Relaxed structures from a DFT study of randomly placed Mo vacancies in Mo5Si3 (I4/mcm); 6.2 per 100 lattice sites, or 10% of the Mo sites

They can include metastable forms, forms that only their symmetry keeps from distorting, and reference structures, such as a clean host or a free molecule. Many lattices were held, and may come from another functional. Learned potentials proposed many of the starting structures, and made any amorphous part.

A periodic cell (108 Mo and 72 Si atoms), relaxed in PBEsol with the lattice free:
180
Lattice="-9.532 -9.5046 -0.003 -9.5358 9.5085 -0.0007 -0.0027 -0.0017 -14.5601" pbc="T T T"
Mo -8.864 -7.348 -14.552
Mo -2.193 0.658 -14.556
Si -15.952 1.609 -14.559
Mo -13.574 2.591 -14.56
Si -11.027 2.93 -14.553
Si -7.852 -3.131 -14.549
Si -12.618 -1.42 -14.547
Mo -7.38 -0.677 -14.544
Si -6.299 1.682 -14.538
Mo -9.549 -4.753 -13.374
Si -4.77 -4.683 -13.367
Mo -4.769 -0.002 -13.359
Si -9.593 0.124 -13.418
Mo -9.521 4.696 -13.375
Si -4.763 4.657 -13.377
Mo -14.313 0.036 -13.343
Si -0.029 0.012 -13.346
Mo -10.297 -7.349 -12.15
Mo -12.16 -5.461 -12.199
Mo -6.911 -4.053 -12.19
Mo -13.598 -2.628 -12.161
Mo -8.793 -2.13 -12.176
Si -6.331 -1.628 -12.187
Si -12.674 1.56 -12.179
Si -3.213 1.608 -12.19
Mo -15.011 2.636 -12.151
Si -7.951 3.133 -12.163
Si -11.117 6.32 -12.155
Si -7.936 -6.344 -12.076
Si -11.134 -3.168 -12.076
Mo -4.015 -2.633 -12.087
Si -15.908 -1.584 -12.143
Mo -11.668 -0.752 -12.092
Mo -2.152 -0.742 -12.114
Mo -16.932 0.737 -12.131
Mo -7.411 0.688 -12.139
Mo -10.252 2.106 -12.066
Mo -5.525 2.629 -12.082
Mo -12.176 4.027 -12.126
Mo -6.901 5.462 -12.114
Mo -8.813 7.375 -12.145
Si -9.539 -9.489 -10.917
Mo -9.526 -4.759 -10.929
Si -4.865 -4.784 -10.897
Si -14.204 -4.721 -10.899
Mo -14.312 0.017 -10.895
Si -9.55 -0.05 -10.912
Mo -4.771 0.008 -10.908
Mo -9.524 4.746 -10.915
Si -7.835 -3.283 -9.767
Mo -8.873 -7.349 -9.71
Si -11.2 -6.181 -9.687
Mo -15.023 -2.623 -9.704
Mo -5.497 -2.605 -9.691
Mo -10.227 -2.23 -9.665
Si -12.686 -1.678 -9.735
Si -3.167 -1.577 -9.694
Mo -7.413 -0.758 -9.727
Mo -16.937 -0.698 -9.704
Mo -11.669 0.715 -9.687
Mo -2.138 0.798 -9.709
Si -6.382 1.601 -9.71
Si -15.94 1.721 -9.705
Mo -8.815 2.107 -9.674
Mo -13.574 2.622 -9.706
Mo -4.021 2.63 -9.694
Si -11.142 3.156 -9.699
Mo -6.886 4.043 -9.691
Mo -12.187 5.485 -9.709
Si -7.931 6.361 -9.7
Mo -10.278 7.365 -9.705
Si -9.544 -9.479 -8.486
Si -4.896 -4.772 -8.509
Si -14.08 -4.741 -8.498
Mo -9.426 -4.716 -8.481
Si -9.503 -0.149 -8.453
Mo -14.318 0.021 -8.502
Mo -4.782 0.027 -8.488
Mo -9.534 4.748 -8.496
Mo -10.259 -7.339 -7.265
Si -7.896 -6.365 -7.326
Mo -6.978 -4.028 -7.259
Si -11.123 -3.23 -7.316
Mo -13.574 -2.6 -7.282
Mo -4.064 -2.619 -7.27
Si -15.893 -1.589 -7.251
Si -6.443 -1.588 -7.272
Mo -11.688 -0.74 -7.341
Mo -2.153 -0.721 -7.324
Mo -16.95 0.707 -7.26
Mo -7.426 0.712 -7.266
Mo -10.238 2.092 -7.272
Mo -15.019 2.628 -7.275
Mo -5.494 2.648 -7.3
Si -7.926 3.166 -7.271
Mo -12.183 4.023 -7.277
Mo -6.864 5.47 -7.302
Si -11.148 6.344 -7.287
Mo -8.806 7.38 -7.269
Si -12.677 1.573 -7.229
Si -3.159 1.673 -7.234
Mo -9.581 -4.851 -6.077
Si -14.14 -4.764 -6.102
Si -4.786 -4.743 -6.071
Si -9.611 -0.154 -6.062
Mo -14.27 0.016 -6.051
Mo -4.783 0.058 -6.065
Si -0.124 0.04 -6.042
Mo -9.541 4.732 -6.048
Si -11.179 -6.457 -4.862
Mo -12.05 -3.952 -4.897
Mo -14.958 -2.598 -4.851
Mo -5.516 -2.581 -4.855
Si -3.111 -1.449 -4.857
Mo -7.416 -0.729 -4.903
Si -15.944 1.588 -4.857
Mo -8.854 2.104 -4.889
Mo -4.055 2.613 -4.88
Si -11.19 3.076 -4.891
Mo -6.855 4.02 -4.857
Mo -12.161 5.5 -4.864
Si -7.902 6.332 -4.872
Mo -10.285 7.369 -4.855
Mo -8.831 -7.384 -4.838
Mo -6.907 -5.448 -4.839
Si -8.056 -3.118 -4.841
Si -12.452 -1.384 -4.8
Mo -16.951 -0.745 -4.844
Mo -13.621 2.591 -4.839
Si -6.426 1.587 -4.742
Si -14.253 -4.755 -3.664
Mo -9.565 -4.773 -3.668
Si -9.564 -0.069 -3.663
Mo -4.762 0.04 -3.653
Si -0.115 0.024 -3.656
Mo -9.512 4.717 -3.652
Mo -14.282 0.033 -3.647
Si -14.294 4.742 -3.645
Mo -10.269 2.122 -2.566
Mo -12.153 -5.476 -2.455
Si -11.094 -3.11 -2.508
Mo -4.062 -2.61 -2.508
Mo -10.254 -7.362 -2.411
Si -7.931 -6.333 -2.436
Mo -6.889 -4.003 -2.438
Mo -13.54 -2.606 -2.434
Si -15.878 -1.605 -2.439
Si -6.403 -1.458 -2.427
Mo -11.64 -0.676 -2.353
Mo -2.154 -0.749 -2.379
Mo -16.95 0.714 -2.437
Si -12.695 1.579 -2.383
Si -3.153 1.585 -2.44
Mo -15.023 2.634 -2.4
Mo -5.489 2.576 -2.414
Si -7.923 2.988 -2.389
Mo -12.173 4.022 -2.427
Mo -6.903 5.444 -2.442
Si -11.128 6.313 -2.412
Mo -8.812 7.377 -2.428
Mo -8.772 -2.084 -2.339
Mo -9.546 -4.732 -1.216
Si -4.779 -4.66 -1.195
Mo -14.308 0.037 -1.199
Si -0.018 0.004 -1.209
Mo -4.793 0.062 -1.205
Si -9.357 0.183 -1.242
Mo -9.505 4.66 -1.225
Si -4.743 4.651 -1.212
Si -11.278 -6.357 -0.017
Mo -6.887 -5.466 -0.014
Mo -12.165 -3.971 -0.026
Mo -14.996 -2.621 -0.016
Mo -10.241 -2.084 -0.002
Si -3.37 -1.739 -0.042
Mo -16.939 -0.733 -0.005
Mo -6.928 4.049 -0.028
Mo -12.127 5.405 -0.003
Si -7.959 6.358 -0.016
Mo -10.337 7.377 -0.001

A periodic cell (108 Mo and 72 Si atoms), relaxed in PBEsol with the lattice free:
180
Lattice="-9.5649 9.5547 -0.005 4.7774 4.766 12.0119 9.5511 9.5434 -4.8079" pbc="T T T"
Si 9.504 9.592 -3.594
Si 4.928 14.263 -3.592
Mo 4.748 9.585 -3.474
Mo 0.007 14.342 -3.45
Mo -2.651 13.58 -2.494
Mo 5.564 6.903 -2.374
Si 3.204 7.939 -2.36
Mo 7.377 8.817 -2.356
Mo 2.113 10.253 -2.393
Si 6.219 11.306 -2.358
Mo -0.752 11.689 -2.403
Mo 8.754 11.773 -2.408
Mo 2.674 15.017 -2.44
Mo 0.692 16.992 -2.42
Si 3.156 17.499 -2.353
Si 1.582 12.756 -2.296
Si -1.543 15.839 -2.192
Mo -4.794 9.525 -1.171
Si -0.034 9.515 -1.214
Si 9.509 9.609 -1.198
Si 4.827 14.188 -1.227
Si -4.68 14.337 -1.194
Mo 4.767 9.566 -1.012
Si 1.524 15.842 -0.217
Si -1.619 12.849 -0.124
Mo 2.077 18.325 -0.058
Mo 0.702 2.169 -0.03
Si -1.668 3.309 0.004
Mo 2.655 4.037 -0.016
Si 1.632 6.369 -0.002
Mo -5.502 6.909 0.045
Mo 4.082 6.898 -0.02
Mo -0.752 7.324 0.009
Si -3.186 7.856 0.029
Mo -7.44 8.833 0.024
Mo 2.088 8.818 0.001
Mo -2.185 10.29 0.005
Mo 7.404 10.314 0.023
Si -6.392 11.142 0.005
Mo 0.71 11.67 -0.023
Mo 10.301 11.71 0.026
Mo -4.029 12.171 -0.011
Si 7.92 12.774 0.011
Mo 2.646 13.588 -0.002
Mo 6.893 15.088 -0.012
Mo 4.011 16.44 -0.004
Mo -0.693 17.026 0.017
Si 6.355 7.963 0.101
Mo 5.474 12.148 0.079
Si 3.204 11.073 0.178
Mo -0.02 14.363 1.032
Mo 0.036 4.777 1.191
Si -0.064 9.503 1.193
Si -4.688 14.349 1.165
Si 4.858 14.302 1.229
Mo 9.551 14.289 1.222
Si 0.077 19.15 1.223
Mo -4.795 9.529 1.286
Si 3.213 7.997 2.223
Si 6.351 11.168 2.349
Si 1.573 12.735 2.313
Si -1.609 15.892 2.253
Si 3.198 17.645 2.255
Si 1.6 3.174 2.386
Mo 2.651 5.504 2.395
Si -1.672 6.226 2.404
Mo -4.051 6.893 2.446
Mo 5.505 6.923 2.415
Mo 0.708 7.376 2.41
Mo -2.183 8.75 2.413
Mo 7.413 8.797 2.384
Mo 2.091 10.248 2.41
Mo -7.463 10.318 2.406
Si -3.196 11.114 2.435
Mo -0.752 11.674 2.367
Mo 8.828 11.714 2.407
Mo -5.531 12.184 2.385
Mo 4.031 12.203 2.429
Si 11.2 12.652 2.424
Mo -2.642 13.567 2.402
Mo 2.647 15.102 2.362
Si 7.869 15.771 2.412
Mo 5.49 16.491 2.398
Mo 0.794 16.963 2.391
Mo 4.749 9.556 3.421
Mo 0.014 14.352 3.487
Mo -0.009 4.745 3.602
Si -0.032 9.534 3.602
Si -4.786 14.318 3.589
Mo 9.563 14.296 3.63
Si 4.788 14.399 3.623
Si 0.099 19.139 3.554
Mo 4.787 19.059 3.552
Mo -4.793 9.538 3.769
Mo 7.43 10.292 4.747
Mo 5.525 12.188 4.707
Si -1.581 12.744 4.746
Mo -0.726 16.951 4.739
Mo 2.183 18.411 4.75
Mo 2.648 3.995 4.84
Si 1.58 6.351 4.8
Mo 4.033 6.901 4.789
Mo -0.767 7.401 4.808
Si 6.373 7.972 4.759
Mo 2.148 8.785 4.776
Mo -2.162 10.276 4.83
Si -6.358 11.091 4.841
Si 3.19 11.164 4.801
Mo 0.721 11.696 4.795
Mo 10.32 11.694 4.808
Mo -4.045 12.176 4.758
Si 7.948 12.746 4.803
Mo 2.622 13.622 4.764
Mo 12.179 13.578 4.798
Mo -2.637 15.071 4.789
Si 1.686 15.951 4.757
Mo 8.761 16.977 4.809
Si 6.198 17.427 4.823
Si 3.21 20.695 4.763
Mo 6.91 15.09 4.858
Si -3.254 8.012 4.99
Mo 4.753 9.55 5.893
Si 0.023 9.557 6.003
Si -4.798 14.237 6.015
Mo 0.026 14.324 5.968
Si 4.745 14.322 6.004
Si 0.011 19.092 5.964
Mo 4.772 19.096 6.043
Mo 9.53 14.326 6.051
Si -3.342 11.124 7.115
Si 6.224 11.21 7.15
Mo 2.628 5.451 7.202
Mo 5.516 6.907 7.18
Mo 0.681 7.4 7.214
Si 3.165 7.899 7.17
Mo -2.124 8.825 7.239
Mo 7.396 8.849 7.167
Mo 2.188 10.252 7.182
Mo -0.772 11.703 7.2
Mo 8.8 11.681 7.21
Si 1.705 12.693 7.184
Mo -2.636 13.534 7.18
Mo 6.91 13.569 7.211
Mo 2.624 15.053 7.194
Mo 12.165 15.08 7.24
Si -1.596 15.927 7.189
Mo 10.262 16.942 7.163
Mo 0.755 16.952 7.161
Si 3.22 17.502 7.164
Mo 7.429 18.373 7.245
Mo 2.143 19.871 7.188
Si 6.351 20.688 7.207
Mo 3.988 21.726 7.222
Si 11.119 12.757 7.269
Si 7.965 15.923 7.301
Mo 5.549 16.452 7.291
Mo 4.743 9.548 8.359
Si 9.554 9.539 8.388
Si 0.026 9.562 8.42
Si -4.807 14.227 8.375
Si 4.735 14.205 8.374
Mo 0.002 14.294 8.38
Si 1.578 6.378 9.616
Mo 4.04 6.888 9.599
Si 6.36 7.947 9.584
Mo 2.162 8.797 9.582
Mo -2.136 10.208 9.635
Mo 7.423 10.25 9.594
Si 3.18 11.145 9.573
Mo 0.726 11.69 9.593
Mo -4.056 12.171 9.612
Mo 5.534 12.161 9.619
Si -1.618 12.695 9.626
Mo 2.614 13.584 9.629
Mo -2.644 15.048 9.576
Si 1.57 15.901 9.598
Mo -0.749 16.951 9.601
Si 4.769 4.76 10.807
Mo 4.762 9.57 10.788
Si 0.107 9.591 10.855

A periodic cell (108 Mo and 72 Si atoms), relaxed in PBEsol with the lattice free:
180
Lattice="0.0144 -9.5029 -9.6681 -9.5311 9.5191 -4.836 9.5352 9.5123 -4.8575" pbc="T T T"
Si -0.085 9.551 -18.19
Mo 0.767 7.398 -16.953
Mo 2.672 5.519 -16.875
Si -1.584 6.348 -16.892
Si -4.777 4.795 -15.726
Si 4.936 4.804 -15.683
Si 0.011 9.545 -15.744
Mo 0.027 4.756 -15.562
Mo 4.001 6.919 -14.557
Mo -0.715 7.449 -14.572
Mo 2.122 8.803 -14.573
Mo 0.7 11.676 -14.553
Mo -2.113 0.766 -14.509
Si -6.383 1.604 -14.53
Si 3.147 1.643 -14.497
Mo 0.699 2.13 -14.508
Mo -4.011 2.643 -14.515
Mo 5.48 2.644 -14.476
Mo 2.741 4.1 -14.478
Mo -2.593 5.511 -14.512
Si -3.158 7.96 -14.512
Mo -2.114 10.299 -14.48
Si 1.528 6.323 -14.353
Si -1.526 3.242 -14.327
Si 0.036 -0.106 -13.28
Mo -4.758 0.03 -13.292
Mo 4.74 0.043 -13.3
Si -4.741 4.778 -13.305
Si 4.98 4.997 -13.282
Si 0.115 9.527 -13.29
Mo 0.065 14.244 -13.293
Si 1.486 3.354 -12.296
Si -1.258 6.339 -12.255
Mo 2.592 -4.044 -12.116
Si -1.417 -3.099 -12.13
Mo -3.973 -2.619 -12.092
Mo 5.475 -2.572 -12.097
Si -6.34 -1.57 -12.079
Si 3.031 -1.577 -12.105
Mo -2.136 -0.737 -12.084
Mo 7.414 -0.73 -12.051
Mo -7.39 0.749 -12.117
Mo 2.133 0.828 -12.093
Si -3.154 1.63 -12.097
Si 6.352 1.57 -12.104
Mo 8.825 2.126 -12.105
Mo -0.713 2.152 -12.065
Mo -5.493 2.63 -12.096
Mo 4.022 2.748 -12.079
Si -7.946 3.21 -12.084
Mo 6.931 3.974 -12.122
Mo -6.894 5.526 -12.107
Mo -3.902 6.897 -12.1
Si 3.129 8.026 -12.112
Mo -2.093 8.775 -12.111
Si -3.126 11.258 -12.113
Mo -0.662 11.703 -12.11
Si 1.728 12.758 -12.081
Mo -2.54 4.097 -12.049
Mo 2.767 5.514 -12.039
Si 0.139 9.505 -10.95
Mo 0.053 -4.737 -10.93
Si 0.033 -0.128 -10.905
Mo -4.733 0.007 -10.88
Mo 4.733 0.001 -10.896
Si -4.755 4.757 -10.886
Si 4.997 4.99 -10.885
Mo 4.817 9.532 -10.903
Mo -4.74 9.554 -10.91
Mo 0.012 14.248 -10.856
Mo -0.081 4.645 -10.808
Mo 0.744 2.109 -9.767
Mo -0.702 7.377 -9.752
Si 6.335 7.738 -9.758
Mo 0.683 -7.36 -9.698
Si -1.658 -6.218 -9.714
Mo 2.632 -5.466 -9.666
Si 1.601 -3.141 -9.73
Mo 4.051 -2.59 -9.67
Mo -2.127 0.749 -9.727
Si 3.177 1.603 -9.684
Mo -3.942 2.657 -9.675
Mo 5.478 2.671 -9.715
Si 7.858 3.322 -9.664
Mo -6.896 4.003 -9.708
Mo 2.683 4.043 -9.709
Mo -2.606 5.442 -9.715
Mo -5.454 6.892 -9.717
Si -3.141 7.929 -9.695
Mo 2.134 8.719 -9.662
Mo -2.126 10.259 -9.738
Si 3.156 11.056 -9.72
Mo 0.703 11.648 -9.673
Mo -4.063 12.146 -9.681
Si -1.624 12.728 -9.7
Si 1.608 15.826 -9.694
Mo -0.744 16.871 -9.677
Mo -0.736 -2.163 -9.619
Si -3.189 -1.714 -9.598
Mo 2.123 -0.717 -9.65
Si -6.348 1.584 -9.628
Si -7.888 6.32 -9.553
Mo 3.974 6.878 -9.613
Mo 2.631 13.507 -9.623
Mo -2.646 15.054 -9.611
Si 1.455 6.191 -9.494
Si -1.418 3.228 -9.17
Mo -0.013 -4.716 -8.482
Mo 4.797 0.043 -8.468
Si 4.992 4.776 -8.48
Mo -4.795 9.483 -8.476
Si -0.009 9.516 -8.502
Mo 4.791 9.488 -8.473
Mo -4.72 0.042 -8.441
Si -0.074 0.079 -8.448
Si -4.868 4.779 -8.447
Mo 0.014 14.266 -8.361
Si -1.517 6.29 -7.491
Si 1.439 3.148 -7.422
Si -1.783 -3.192 -7.294
Mo 0.705 -2.16 -7.265
Si 3.197 -1.576 -7.263
Mo -2.17 -0.752 -7.25
Mo 2.105 0.744 -7.284
Si -2.966 1.636 -7.257
Mo -5.414 2.582 -7.254
Mo 4.006 2.645 -7.29
Mo 2.657 5.429 -7.274
Si 7.867 6.17 -7.27
Mo -4.012 6.883 -7.272
Mo 0.745 7.367 -7.272
Si -6.402 7.756 -7.262
Si 3.175 7.911 -7.252
Mo -2.133 8.743 -7.302
Mo 7.408 8.691 -7.328
Mo -7.394 10.167 -7.264
Mo 2.14 10.235 -7.266
Si -3.191 11.072 -7.263
Mo -0.764 11.664 -7.272
Mo 4.044 12.145 -7.265
Mo -5.518 12.153 -7.259
Mo -2.731 4.102 -7.183
Mo 5.497 6.883 -7.222
Mo -8.872 7.353 -7.236
Si 6.394 11.087 -7.221
Si 1.605 12.683 -7.194
Mo -2.642 13.511 -7.241
Mo -0.047 4.734 -6.229
Si -0.068 0.046 -6.088
Si 4.876 4.725 -6.083
Si -4.898 4.78 -6.051
Mo -4.796 9.482 -6.069
Si -0.021 9.517 -6.066
Mo 4.765 9.563 -6.064
Mo -0.034 -4.684 -6.044
Si -1.581 3.133 -4.964
Mo -0.736 -2.209 -4.924
Mo 2.119 -0.77 -4.854
Si 3.144 1.569 -4.873
Mo 0.72 2.093 -4.852
Mo 2.635 4.025 -4.904
Si 1.579 6.342 -4.902
Mo -0.755 7.366 -4.924
Si -3.167 7.944 -4.851
Mo -7.407 8.776 -4.854
Mo 2.126 8.797 -4.86
Mo -2.16 0.677 -4.811
Mo -4.034 2.607 -4.815
Mo -2.65 5.501 -4.831
Mo -5.489 6.888 -4.804
Mo 4.068 6.923 -4.836
Si 6.436 8.094 -4.844
Mo 0.015 4.736 -3.76
Si -0.01 -0.07 -3.652
Si -4.763 4.748 -3.608
Si 4.736 4.77 -3.643
Si 1.586 3.115 -2.494
Mo -2.588 4.047 -2.49
Mo -0.726 2.108 -2.44
Si -0.102 0 -1.206
